Relaxed structures from a DFT study of interstitial H in amorphous InGaZnO4 (cooled at 3 K/ps)

They can include metastable forms and reference structures, such as a clean host or a free molecule. Learned potentials proposed many of the starting structures, and made any amorphous part.

A periodic cell (Ga24HIn24O96Zn24, charge -1), relaxed in HSE06:
169
Lattice="12.7998 0 0 0 12.7998 0 0 0 12.7998" pbc="T T T"
In 1.564 2.492 0.146
O 6.925 11.361 0.137
O 1.648 11.787 0.225
O 4.13 6.465 0.302
O 6.407 8.711 0.414
In 3.461 12.723 0.469
O 9.613 10.398 0.623
O 11.56 12.249 0.711
O 5.425 0.731 0.838
O 4.615 3.528 0.823
In 9.744 6.461 0.784
O 1.913 4.642 0.866
O 11.302 7.694 0.939
Ga 3.477 8.091 0.972
O 1.659 8.026 1.059
O 12.599 1.932 1.153
O 9.076 4.532 1.237
O 11.83 4.771 1.188
O 4.485 10.95 1.27
Ga 3.724 5.022 1.367
Ga 0.324 11.529 1.446
O 12.615 9.782 1.465
Zn 9.56 12.241 1.637
O 2.544 1.433 1.698
O 6.484 6.085 1.782
In 10.785 3.094 1.895
Ga 6.12 11.911 1.903
Ga 5.314 2.233 1.966
Ga 7.544 4.693 2.249
Ga 0.565 5.031 2.175
O 10.028 1.212 2.331
O 7.062 2.882 2.312
In 10.541 9.201 2.272
O 8.809 7.886 2.398
Zn 6.763 8.435 2.394
O 7.763 12.672 2.534
O 4.333 8.258 2.607
Ga 0.742 8.539 2.646
In 0.99 1.383 3.122
O 0.493 6.602 3.087
O 6.431 10.355 3.079
H 5.287 12.785 3.119
O 3.501 5.23 3.153
O 10.058 11.044 3.245
O 0.332 12.103 3.193
O 0.734 3.637 3.387
In 4.144 10.188 3.436
In 8.452 1.707 3.627
O 4.637 2.602 3.627
O 11.942 8.73 3.785
O 1.934 9.371 3.812
O 3.073 11.852 3.894
O 10.126 3.257 4.017
Zn 2.723 3.614 4.146
O 7.809 4.984 4.051
In 4.63 6.678 4.115
In 8.096 11.277 4.067
Zn 4.069 0.704 4.232
Zn 8.41 6.983 4.189
In 11.198 12.473 4.302
Zn 6.135 3.73 4.397
O 10.34 6.291 4.375
Ga 11.97 6.998 4.384
O 6.469 7.707 4.368
O 12.29 1.356 4.602
O 2.367 1.695 4.741
Zn 12.034 3.176 4.816
O 9.148 0.135 5.05
In 1.456 11.299 5.079
O 7.175 2.32 5.179
In 9.502 4.689 5.418
Zn 1.804 8.291 5.446
O 5.337 5.141 5.45
O 8.189 9.856 5.496
O 4.662 10.057 5.593
O 5.41 0.014 5.711
O 0.343 7.025 5.816
O 3.393 7.27 5.75
O 12.195 11.56 5.948
O 2.182 4.223 6.014
In 6.348 8.978 6.039
O 11.983 4.494 6.173
O 8.448 6.445 6.312
Ga 5.941 1.616 6.395
Ga 0.826 5.363 6.408
Zn 4.046 4.301 6.626
O 1.363 9.798 6.591
Ga 4.376 11.589 6.617
Zn 6.629 5.879 6.702
O 2.682 12.302 6.702
In 2.337 1.597 6.84
Zn 8.671 0.546 6.86
O 4.346 2.424 6.853
Zn 12.197 9.778 7.007
Ga 8.942 10.055 7.168
O 10.401 9.027 7.358
O 9.511 4.047 7.455
Ga 3.858 7.289 7.502
O 5.688 7.532 7.467
Zn 9.687 7.216 7.589
Zn 12.042 12.703 7.58
O 7.202 1.502 7.707
O 0.51 1.29 7.823
O 8.523 11.663 7.888
O 7.395 9.368 7.955
O 10.167 0.983 8.141
Zn 11.566 4.776 8.099
O 3.832 5.524 8.143
O 0.723 5.598 8.287
O 6.42 4.867 8.369
O 4.952 11.128 8.351
Zn 1.881 9.883 8.517
Ga 9.933 2.687 8.665
Zn 8.244 4.874 8.795
O 3.101 8.297 8.824
O 0.081 9.059 8.832
O 10.949 6.418 8.857
O 11.379 11.382 8.863
O 2.329 2.819 9.038
Zn 2.221 4.779 9.07
Zn 6.799 11.038 9.068
O 8.465 6.812 9.306
In 6.736 7.987 9.346
O 4.634 0.858 9.438
O 11.478 3.325 9.408
Zn 12.77 7.185 9.353
In 6.689 1.828 9.619
Ga 5.046 5.146 9.589
In 9.558 12.265 9.632
In 0.388 2.219 9.685
Ga 4.029 11.931 9.747
O 8.541 3.125 9.836
Ga 11.476 9.772 9.85
O 2.296 11.346 9.784
Ga 3.629 2.182 10.163
O 5.078 3.367 10.222
O 7.369 12.582 10.211
O 5.452 6.795 10.493
Ga 9.909 6.862 10.534
O 3.205 5.387 10.642
In 3.315 7.518 10.75
O 6.569 9.651 10.671
O 9.686 10.316 10.675
O 11.279 8.091 10.811
O 0.158 0.884 11.244
O 1.148 7.185 11.151
Zn 1.01 11.847 11.161
O 0.667 3.724 11.387
O 10.212 0.055 11.506
O 12.372 10.411 11.457
O 4.772 11.824 11.49
O 10.168 5.339 11.592
O 2.996 1.56 11.748
O 6.931 1.877 11.744
Zn 1.635 5.399 11.84
Ga 6.482 0.044 11.911
In 8.742 3.644 11.906
O 7.026 4.788 11.903
Zn 11.709 4.23 11.986
O 8.589 7.456 12.021
Zn 5.716 3.39 12.108
O 3.812 8.984 12.145
In 8.166 9.551 12.127
Ga 10.751 11.158 12.135
Ga 5.305 10.14 12.408
Ga 11.54 1.067 12.483
O 10.502 2.667 12.485
In 12.773 8.441 12.46
In 6.366 6.664 12.564

A periodic cell (Ga24HIn24O96Zn24, charge +1), relaxed in r2SCAN:
169
Lattice="12.7998 0 0 0 12.7998 0 0 0 12.7998" pbc="T T T"
O 7.031 11.335 0.042
O 1.653 11.932 0.237
O 4.126 6.377 0.313
O 6.427 8.674 0.395
In 3.559 12.637 0.415
O 9.633 10.403 0.624
O 11.57 12.258 0.709
In 9.824 6.48 0.796
O 4.628 3.418 0.903
O 1.9 4.573 0.874
Ga 3.477 8.02 0.947
O 11.363 7.733 0.978
O 11.825 4.819 1.127
O 1.661 7.988 1.061
O 12.615 1.934 1.191
O 9.102 4.578 1.243
O 4.561 10.847 1.175
O 5.337 0.562 1.279
Ga 3.714 4.938 1.384
O 12.671 9.822 1.473
Ga 0.341 11.571 1.458
Zn 9.57 12.243 1.65
O 2.501 1.485 1.728
Ga 6.266 11.742 1.736
O 6.462 6.088 1.812
In 10.779 3.14 1.895
Ga 5.567 2.224 2.003
H 3.176 2.071 2.104
Ga 0.535 5.074 2.148
O 10.082 1.196 2.348
O 7.25 2.895 2.251
Ga 7.589 4.746 2.283
In 10.553 9.224 2.294
O 8.818 7.892 2.392
Zn 6.766 8.362 2.368
O 4.343 8.203 2.574
Ga 0.759 8.553 2.644
O 7.713 12.682 2.554
O 0.525 6.617 3.12
O 6.41 10.377 3.055
In 0.826 1.483 3.161
O 3.487 5.14 3.184
O 10.039 11.057 3.249
O 0.36 12.167 3.208
O 0.606 3.698 3.418
In 4.151 10.146 3.382
O 4.771 2.45 3.621
In 8.519 1.73 3.658
O 3.194 11.932 3.723
O 11.983 8.767 3.809
O 1.977 9.424 3.79
O 10.117 3.292 4.016
O 7.79 5.013 4.087
In 4.649 6.643 4.082
In 8.068 11.298 4.105
Zn 2.518 3.773 4.232
Zn 8.435 7.042 4.212
Zn 3.996 0.774 4.311
O 6.475 7.708 4.329
In 11.186 12.454 4.335
Zn 6.143 3.74 4.446
O 10.343 6.319 4.366
Ga 11.979 7.026 4.408
O 12.239 1.366 4.735
O 2.32 1.823 4.673
Zn 11.95 3.188 4.911
In 1.514 11.327 4.997
O 9.148 0.142 5.056
O 7.228 2.357 5.192
In 9.491 4.726 5.449
Zn 1.836 8.312 5.433
O 8.215 9.777 5.435
O 5.322 5.135 5.465
O 4.652 10.044 5.539
O 5.467 12.798 5.578
O 3.381 7.23 5.708
O 0.346 7.075 5.858
O 12.218 11.513 5.928
In 6.344 8.953 6.022
O 2.111 4.205 6.124
O 11.916 4.547 6.216
Ga 5.961 1.601 6.342
O 8.431 6.484 6.315
Ga 0.771 5.404 6.478
Ga 4.401 11.6 6.53
O 2.724 12.386 6.537
Zn 4.04 4.288 6.641
O 1.432 9.834 6.56
Zn 6.635 5.857 6.714
In 2.293 1.681 6.816
O 4.349 2.405 6.779
Zn 8.683 0.565 6.856
Zn 12.255 9.719 6.943
Ga 8.986 10.013 7.101
O 10.452 9.005 7.341
O 9.469 4.059 7.5
Ga 3.841 7.269 7.465
O 5.677 7.508 7.45
Zn 12.064 12.663 7.532
Zn 9.685 7.217 7.591
O 7.179 1.456 7.69
O 0.466 1.302 7.776
O 8.582 11.634 7.793
O 7.419 9.355 7.925
O 10.171 0.996 8.132
O 3.799 5.513 8.142
Zn 11.504 4.774 8.152
O 4.957 11.121 8.264
O 6.393 4.813 8.36
O 0.682 5.574 8.351
Zn 1.888 9.878 8.495
Ga 9.877 2.678 8.696
Zn 8.21 4.883 8.831
O 3.106 8.304 8.783
O 0.105 9.042 8.801
O 10.938 6.445 8.868
Zn 6.83 11.039 8.905
O 11.443 11.406 8.878
O 2.319 2.778 9.023
Zn 2.194 4.747 9.097
O 8.445 6.805 9.308
In 6.711 7.984 9.326
O 4.613 0.832 9.379
Zn 12.772 7.181 9.374
O 11.406 3.335 9.48
In 6.647 1.862 9.588
In 0.335 2.222 9.633
Ga 5.019 5.122 9.587
In 9.594 12.244 9.579
Ga 4.031 11.905 9.674
Ga 11.512 9.772 9.826
O 2.292 11.351 9.764
O 8.481 3.101 9.886
O 7.423 12.541 10.053
Ga 3.616 2.134 10.152
O 5.053 3.339 10.211
O 5.451 6.767 10.493
Ga 9.912 6.883 10.525
O 3.209 5.337 10.65
In 3.296 7.48 10.691
O 6.539 9.648 10.661
O 9.709 10.306 10.655
O 11.303 8.104 10.823
O 1.156 7.167 11.144
Zn 1.016 11.867 11.152
O 0.214 0.966 11.31
O 0.677 3.757 11.313
O 12.409 10.437 11.445
O 4.801 11.778 11.435
O 10.226 0.058 11.479
O 10.181 5.347 11.57
O 6.7 1.697 11.747
Ga 6.552 12.669 11.682
O 3.086 1.545 11.804
In 8.769 3.713 11.932
Zn 11.72 4.247 11.9
O 6.967 4.699 11.938
Zn 1.651 5.406 11.876
O 8.615 7.421 12.017
Zn 5.635 3.311 12.109
O 3.787 8.92 12.113
In 8.213 9.507 12.099
Ga 10.764 11.157 12.124
Ga 5.312 10.012 12.292
Ga 11.501 1.068 12.488
O 10.516 2.685 12.501
In 0.007 8.464 12.454
In 6.355 6.612 12.559
In 1.472 2.426 12.796

A periodic cell (Ga24HIn24O96Zn24, charge +1), relaxed in HSE06:
169
Lattice="12.7998 0 0 0 12.7998 0 0 0 12.7998" pbc="T T T"
In 1.465 2.422 0.007
O 7.023 11.337 0.036
O 4.137 6.372 0.336
O 1.658 11.935 0.251
O 6.436 8.673 0.38
In 3.559 12.634 0.419
O 9.629 10.408 0.62
O 11.568 12.268 0.712
In 9.782 6.52 0.795
O 4.647 3.432 0.897
O 1.907 4.572 0.882
O 11.346 7.736 0.957
Ga 3.477 8.012 0.953
O 1.663 8.006 1.058
O 12.609 1.935 1.188
O 9.11 4.601 1.235
O 11.834 4.797 1.151
O 4.561 10.849 1.167
O 5.32 0.56 1.3
Ga 3.714 4.931 1.391
O 12.667 9.822 1.467
Ga 0.335 11.571 1.459
Zn 9.566 12.261 1.648
O 2.485 1.484 1.742
Ga 6.261 11.74 1.73
O 6.521 6.125 1.787
In 10.754 3.15 1.884
Ga 5.541 2.227 2.009
H 3.159 2.047 2.145
Ga 0.544 5.057 2.157
O 10.002 1.251 2.277
O 7.208 2.921 2.298
Ga 7.601 4.756 2.277
In 10.561 9.233 2.277
O 8.837 7.902 2.397
Zn 6.769 8.341 2.36
O 4.332 8.202 2.584
Ga 0.758 8.553 2.638
O 7.701 12.673 2.562
O 6.408 10.375 3.044
O 0.514 6.614 3.099
In 0.809 1.472 3.16
O 3.505 5.143 3.187
O 10.046 11.065 3.243
O 0.363 12.155 3.213
O 0.622 3.686 3.421
In 4.166 10.137 3.386
O 4.721 2.446 3.612
In 8.513 1.729 3.661
O 3.198 11.899 3.738
O 11.974 8.756 3.785
O 1.97 9.413 3.791
O 10.101 3.298 4.012
O 7.796 5.018 4.08
In 4.633 6.648 4.103
In 8.072 11.294 4.085
Zn 2.526 3.751 4.234
Zn 8.436 7.032 4.213
Zn 3.974 0.76 4.32
O 6.463 7.7 4.339
Zn 6.141 3.73 4.425
O 10.347 6.319 4.398
Ga 11.98 7.022 4.391
In 11.191 12.417 4.363
O 12.182 1.363 4.674
O 2.286 1.795 4.689
Zn 11.94 3.191 4.888
O 9.147 0.135 5.047
In 1.523 11.305 4.993
O 7.204 2.336 5.182
In 9.486 4.725 5.445
Zn 1.83 8.304 5.433
O 8.186 9.806 5.437
O 5.32 5.123 5.455
O 4.67 10.044 5.538
O 5.445 0.004 5.585
O 3.395 7.249 5.723
O 0.352 7.054 5.83
O 12.235 11.524 5.941
In 6.342 8.948 6.02
O 2.126 4.22 6.113
O 11.934 4.527 6.219
Ga 5.948 1.597 6.347
O 8.432 6.463 6.323
Ga 0.774 5.395 6.471
Ga 4.402 11.592 6.528
O 2.723 12.366 6.532
Zn 4.042 4.283 6.644
O 1.425 9.829 6.556
Zn 6.623 5.859 6.705
In 2.3 1.647 6.818
O 4.331 2.392 6.779
Zn 8.675 0.553 6.86
Zn 12.248 9.726 6.953
Ga 8.973 10.014 7.094
O 10.438 9.006 7.293
O 9.476 4.047 7.486
Ga 3.853 7.269 7.476
O 5.683 7.517 7.456
Zn 9.693 7.221 7.584
Zn 12.075 12.668 7.554
O 7.164 1.46 7.692
O 0.5 1.29 7.804
O 8.588 11.626 7.803
O 7.417 9.347 7.918
O 10.156 0.991 8.14
Zn 11.518 4.776 8.147
O 3.812 5.515 8.143
O 0.695 5.585 8.34
O 4.955 11.14 8.266
O 6.397 4.828 8.363
Zn 1.888 9.875 8.493
Ga 9.883 2.678 8.692
Zn 8.219 4.886 8.803
O 3.112 8.3 8.789
O 0.1 9.052 8.803
O 10.941 6.444 8.865
Zn 6.83 11.029 8.905
O 11.435 11.4 8.881
O 2.32 2.787 9.061
Zn 2.206 4.752 9.088
O 8.455 6.81 9.31
In 6.727 7.979 9.325
O 4.609 0.838 9.407
O 11.425 3.319 9.447
Zn 12.773 7.187 9.372
In 6.651 1.857 9.591
In 0.347 2.229 9.647
Ga 5.028 5.13 9.587
In 9.597 12.239 9.583
Ga 4.028 11.911 9.676
Ga 11.525 9.784 9.845
O 2.294 11.354 9.766
O 8.489 3.104 9.883
O 7.43 12.535 10.048
Ga 3.622 2.145 10.178
O 5.057 3.351 10.217
O 5.463 6.771 10.491
Ga 9.923 6.892 10.519
O 3.214 5.367 10.643
In 3.293 7.491 10.688
O 6.554 9.638 10.657
O 9.716 10.312 10.665
O 11.311 8.111 10.814
O 1.16 7.175 11.156
Zn 1.023 11.87 11.165
O 0.211 0.973 11.309
O 0.679 3.76 11.335
O 4.799 11.763 11.431
O 10.239 0.057 11.472
O 12.409 10.438 11.46
O 10.2 5.37 11.573
O 6.671 1.672 11.727
Ga 6.541 12.651 11.662
O 3.076 1.546 11.823
In 8.803 3.758 11.903
Zn 1.671 5.404 11.876
Zn 11.733 4.262 11.954
O 6.993 4.706 11.953
O 8.623 7.441 12.005
Zn 5.668 3.314 12.109
O 3.804 8.898 12.117
In 8.215 9.515 12.092
Ga 10.765 11.164 12.13
Ga 5.316 10.006 12.296
Ga 11.498 1.077 12.486
O 10.516 2.698 12.483
In 6.347 6.615 12.549
In 0.003 8.456 12.456

A periodic cell (Ga24HIn24O96Zn24, charge +1), relaxed in r2SCAN:
169
Lattice="12.7998 0 0 0 12.7998 0 0 0 12.7998" pbc="T T T"
O 7.037 11.337 0.084
In 1.586 2.45 0.152
O 1.699 11.775 0.239
O 4.135 6.378 0.327
O 6.444 8.68 0.421
In 3.519 12.677 0.502
O 9.648 10.413 0.654
O 11.617 12.266 0.742
In 9.877 6.446 0.782
O 4.623 3.45 0.894
O 1.888 4.609 0.906
O 11.379 7.736 0.986
Ga 3.493 8.018 0.966
O 11.792 4.868 1.113
O 1.68 8.006 1.093
O 12.589 1.991 1.17
O 9.088 4.57 1.237
O 4.565 10.858 1.241
O 5.359 0.575 1.296
Ga 3.703 4.948 1.407
O 12.669 9.816 1.509
Ga 0.383 11.555 1.483
Zn 9.59 12.256 1.654
O 2.494 1.36 1.829
O 6.478 6.114 1.834
Ga 6.272 11.749 1.776
In 10.759 3.17 1.875
Ga 5.5 2.257 2.017
Ga 0.493 5.122 2.144
O 10.001 1.251 2.238
O 7.192 2.932 2.319
Ga 7.596 4.762 2.298
In 10.576 9.214 2.307
O 8.845 7.894 2.42
Zn 6.798 8.335 2.385
O 4.355 8.175 2.598
O 7.71 12.669 2.62
Ga 0.781 8.577 2.675
In 0.738 1.501 3.09
O 0.538 6.647 3.145
O 6.426 10.375 3.104
O 3.5 5.125 3.21
O 10.079 11.06 3.254
O 0.423 12.13 3.253
O 0.539 3.74 3.404
In 4.187 10.11 3.399
Zn 3.546 0.995 3.65
In 8.534 1.717 3.654
O 4.844 2.395 3.708
O 2.017 9.455 3.815
O 12.005 8.793 3.851
O 3.389 11.938 3.924
O 10.108 3.296 4.01
O 7.823 5.029 4.102
In 4.68 6.617 4.102
In 8.127 11.26 4.122
Zn 2.419 3.823 4.226
Zn 8.468 7.046 4.234
Zn 6.207 3.73 4.438
O 10.375 6.327 4.402
Ga 12.001 7.051 4.444
O 6.495 7.701 4.35
In 11.223 12.381 4.405
O 12.158 1.367 4.653
O 2.168 1.882 4.697
Zn 11.944 3.192 4.911
H 5.317 12.597 4.867
In 1.557 11.334 5.041
O 9.18 0.122 5.075
O 7.259 2.324 5.216
In 9.518 4.724 5.466
O 5.363 5.105 5.475
Zn 1.882 8.312 5.455
O 8.261 9.753 5.468
O 4.669 10 5.588
O 3.411 7.211 5.727
O 5.68 12.62 5.768
O 0.372 7.093 5.889
In 6.385 8.928 6.05
O 12.274 11.508 5.994
O 2.13 4.238 6.133
O 11.943 4.54 6.232
Ga 5.963 1.638 6.34
O 8.453 6.476 6.337
Ga 0.784 5.418 6.507
Zn 4.052 4.272 6.621
O 1.488 9.825 6.592
Ga 4.339 11.484 6.636
O 2.742 12.369 6.613
Zn 6.659 5.838 6.735
In 2.311 1.661 6.815
O 4.353 2.373 6.774
Zn 8.691 0.552 6.875
Zn 12.296 9.701 6.98
Ga 9.01 10.01 7.145
O 10.479 9.003 7.38
O 9.503 4.041 7.515
Ga 3.869 7.245 7.487
O 5.704 7.488 7.476
Zn 9.711 7.211 7.605
Zn 12.087 12.66 7.605
O 7.15 1.404 7.697
O 0.485 1.307 7.795
O 8.594 11.628 7.834
O 7.435 9.348 7.951
O 3.833 5.482 8.146
O 10.179 0.982 8.158
Zn 11.535 4.757 8.172
O 4.96 11.082 8.341
O 6.422 4.785 8.373
O 0.705 5.572 8.379
Zn 1.914 9.85 8.541
Ga 9.919 2.668 8.722
Zn 8.24 4.871 8.839
O 3.127 8.272 8.808
O 0.124 9.036 8.827
O 10.957 6.429 8.875
O 11.448 11.397 8.918
O 2.35 2.765 9.03
Zn 6.847 11.02 8.965
Zn 2.226 4.73 9.096
O 8.462 6.795 9.32
O 4.624 0.813 9.418
Zn 12.786 7.172 9.404
In 6.731 7.977 9.354
O 11.453 3.321 9.508
In 6.663 1.843 9.604
Ga 5.047 5.105 9.597
In 9.601 12.241 9.623
In 0.387 2.192 9.686
Ga 4.04 11.893 9.747
O 2.307 11.326 9.793
O 8.5 3.081 9.885
Ga 11.517 9.758 9.852
O 7.429 12.537 10.098
Ga 3.63 2.126 10.183
O 5.074 3.324 10.222
O 5.469 6.753 10.507
Ga 9.925 6.871 10.534
O 3.226 5.322 10.66
In 3.322 7.462 10.725
O 6.563 9.644 10.687
O 9.723 10.295 10.687
O 11.322 8.082 10.833
O 1.178 7.157 11.171
Zn 1.03 11.84 11.179
O 0.221 0.901 11.315
O 0.72 3.695 11.378
O 10.23 0.046 11.526
O 12.414 10.41 11.472
O 4.816 11.779 11.493
O 10.193 5.328 11.562
Ga 6.556 12.685 11.734
O 3.097 1.542 11.834
O 6.735 1.713 11.771
In 8.767 3.691 11.931
Zn 11.733 4.206 11.851
O 6.981 4.706 11.94
Zn 1.651 5.375 11.865
O 8.633 7.415 12.037
Zn 5.652 3.318 12.122
O 3.814 8.918 12.137
In 8.231 9.504 12.128
Ga 10.793 11.155 12.161
Ga 5.322 10.029 12.338
Ga 11.53 1.072 12.496
O 10.527 2.687 12.469
In 0.035 8.462 12.476
In 6.375 6.614 12.575

A periodic cell (Ga24HIn24O96Zn24, charge +1), relaxed in HSE06:
169
Lattice="12.7998 0 0 0 12.7998 0 0 0 12.7998" pbc="T T T"
O 7.026 11.336 0.08
In 1.573 2.442 0.156
O 4.144 6.37 0.349
O 1.697 11.791 0.252
O 6.45 8.678 0.408
In 3.515 12.68 0.515
O 9.643 10.415 0.647
O 11.609 12.275 0.743
In 9.836 6.487 0.787
O 4.647 3.458 0.9
O 1.898 4.6 0.914
O 11.367 7.737 0.969
Ga 3.492 8.008 0.971
O 11.802 4.846 1.137
O 1.681 8.024 1.087
O 12.581 1.991 1.167
O 9.1 4.593 1.236
O 4.562 10.86 1.234
O 5.333 0.571 1.341
Ga 3.708 4.938 1.416
O 12.665 9.816 1.501
Ga 0.372 11.555 1.482
Zn 9.589 12.27 1.655
O 2.473 1.36 1.832
O 6.531 6.141 1.81
Ga 6.267 11.75 1.771
In 10.739 3.174 1.871
Ga 5.484 2.26 2.036
O 9.942 1.29 2.198
Ga 0.505 5.104 2.151
Ga 7.608 4.767 2.294
In 10.584 9.222 2.291
O 7.166 2.951 2.357
O 8.864 7.899 2.422
Zn 6.801 8.314 2.378
O 4.343 8.176 2.608
O 7.707 12.661 2.622
Ga 0.779 8.577 2.667
In 0.725 1.492 3.084
O 0.528 6.644 3.122
O 6.423 10.379 3.094
O 3.515 5.13 3.214
O 10.084 11.064 3.249
O 0.423 12.122 3.253
O 0.556 3.729 3.406
In 4.197 10.109 3.395
Zn 3.522 0.983 3.65
In 8.53 1.714 3.66
O 4.809 2.398 3.713
O 11.998 8.781 3.825
O 2.01 9.448 3.812
O 3.385 11.917 3.922
O 10.093 3.303 4.009
O 7.83 5.033 4.097
In 4.662 6.625 4.124
In 8.131 11.256 4.103
Zn 2.429 3.803 4.229
Zn 8.47 7.035 4.236
Zn 6.208 3.724 4.429
O 10.379 6.327 4.432
Ga 12.003 7.046 4.426
O 6.484 7.692 4.358
In 11.224 12.362 4.417
O 12.109 1.367 4.591
O 2.139 1.856 4.708
Zn 11.939 3.194 4.89
H 5.33 12.6 4.878
In 1.562 11.316 5.03
O 9.177 0.114 5.069
O 7.239 2.302 5.209
In 9.514 4.724 5.464
O 5.359 5.099 5.469
Zn 1.873 8.308 5.455
O 8.229 9.778 5.466
O 4.686 10.004 5.581
O 3.422 7.234 5.74
O 5.671 12.624 5.782
O 0.379 7.071 5.86
In 6.38 8.924 6.045
O 12.284 11.526 5.994
O 2.143 4.252 6.122
O 11.957 4.52 6.235
O 8.454 6.455 6.347
Ga 5.955 1.635 6.352
Ga 0.785 5.408 6.499
Zn 4.054 4.264 6.626
O 1.474 9.826 6.585
Ga 4.343 11.476 6.631
O 2.745 12.349 6.598
Zn 6.646 5.843 6.73
In 2.318 1.624 6.809
O 4.337 2.358 6.777
Zn 8.68 0.54 6.88
Zn 12.283 9.72 6.989
Ga 8.995 10.008 7.134
O 10.464 9.004 7.328
O 9.508 4.029 7.503
Ga 3.878 7.244 7.497
O 5.707 7.497 7.481
Zn 9.718 7.214 7.601
Zn 12.092 12.669 7.617
O 7.144 1.422 7.707
O 0.522 1.292 7.821
O 8.596 11.618 7.84
O 7.432 9.337 7.941
O 3.844 5.484 8.148
O 10.166 0.976 8.164
Zn 11.545 4.756 8.169
O 4.955 11.096 8.339
O 6.425 4.803 8.379
O 0.716 5.58 8.368
Zn 1.911 9.847 8.538
Ga 9.92 2.665 8.718
Zn 8.247 4.872 8.814
O 3.13 8.269 8.811
O 0.116 9.044 8.828
O 10.96 6.426 8.875
O 11.44 11.387 8.912
Zn 6.846 11.006 8.962
O 2.35 2.775 9.073
Zn 2.235 4.736 9.089
O 8.472 6.798 9.325
O 4.621 0.818 9.444
Zn 12.787 7.177 9.4
In 6.747 7.969 9.352
O 11.467 3.302 9.473
In 6.666 1.837 9.614
Ga 5.053 5.112 9.6
In 9.605 12.231 9.621
In 0.396 2.203 9.696
Ga 4.036 11.897 9.746
O 2.307 11.329 9.793
O 8.507 3.084 9.887
Ga 11.529 9.768 9.87
O 7.437 12.528 10.09
Ga 3.637 2.134 10.209
O 5.077 3.335 10.232
O 5.48 6.757 10.507
Ga 9.937 6.879 10.53
O 3.232 5.352 10.652
In 3.32 7.474 10.72
O 6.581 9.631 10.68
O 9.731 10.3 10.695
O 11.33 8.089 10.826
O 1.182 7.164 11.182
Zn 1.036 11.845 11.19
O 0.218 0.911 11.311
O 0.721 3.702 11.396
O 10.244 0.044 11.512
O 12.414 10.412 11.486
O 4.814 11.758 11.485
O 10.216 5.352 11.572
Ga 6.544 12.657 11.707
O 6.696 1.678 11.755
O 3.092 1.544 11.854
In 8.805 3.743 11.905
Zn 11.753 4.225 11.929
Zn 1.677 5.375 11.869
O 7.005 4.709 11.959
O 8.641 7.432 12.029
Zn 5.684 3.315 12.128
O 3.829 8.895 12.141
In 8.231 9.51 12.121
Ga 10.79 11.161 12.163
Ga 5.322 10.023 12.347
Ga 11.526 1.08 12.489
O 10.524 2.697 12.461
In 0.03 8.455 12.477
In 6.367 6.616 12.567
